Relaxed crystal structures

HfTa3SiB3O16 (P-4m2), relaxed in HSE06:
{"group": "P-4m2", "cell": {"a": 6.319, "c": 5.576}, "sites": [["Hf", "1a", 0, 0, 0], ["Ta", "1c", 0.5, 0.5, 0.5], ["Ta", "2g", 0, 0.5, 0.2315], ["Si", "1d", 0, 0, 0.5], ["B", "1b", 0.5, 0.5, 0], ["B", "2g", 0, 0.5, 0.7403], ["O", "4j", 0.192, 0, 0.6841], ["O", "4k", 0.3241, 0.5, 0.1752], ["O", "4j", 0.3262, 0, 0.0851], ["O", "4k", 0.1768, 0.5, 0.5641]]}

BeTaBO5 (P21/c), relaxed in HSE06:
{"group": "P2_1/c", "cell": {"a": 4.391, "b": 6.844, "c": 9.067, "beta": 86.17}, "sites": [["Ta", "4e", 0.0299, 0.1016, 0.3286], ["B", "4e", 0.4735, 0.2859, 0.0665], ["Be", "4e", 0.5102, 0.4122, 0.3281], ["O", "4e", 0.1981, 0.3952, 0.028], ["O", "4e", 0.6462, 0.2441, 0.4248], ["O", "4e", 0.6736, 0.3723, 0.1691], ["O", "4e", 0.3424, 0.1164, 0.1457], ["O", "4e", 0.1526, 0.4037, 0.3086]]}

LiY2TaO6 (P21/c), relaxed in HSE06:
{"group": "P2_1/n", "cell": {"a": 5.335, "b": 5.594, "c": 8.032, "beta": 87.54}, "sites": [["Y", "4e", 0.9686, 0.0648, 0.2403], ["Li", "2c", 0, 0.5, 0], ["Ta", "2b", 0.5, 0, 0], ["O", "4e", 0.1399, 0.4332, 0.273], ["O", "4e", 0.6836, 0.2835, 0.0843], ["O", "4e", 0.2063, 0.1934, -0.0567]]}

AlTaSiO6 (P42nm), relaxed in HSE06:
{"group": "P4_2nm", "cell": {"a": 4.443, "c": 8.561}, "sites": [["Ta", "2a", 0, 0, 0], ["Al", "2a", 0, 0, 0.3329], ["Si", "2a", 0, 0, 0.6634], ["O", "4c", 0.316, 0.316, 0.0059], ["O", "4c", 0.3072, 0.3072, 0.3167], ["O", "4c", 0.2895, 0.2895, 0.6664]]}
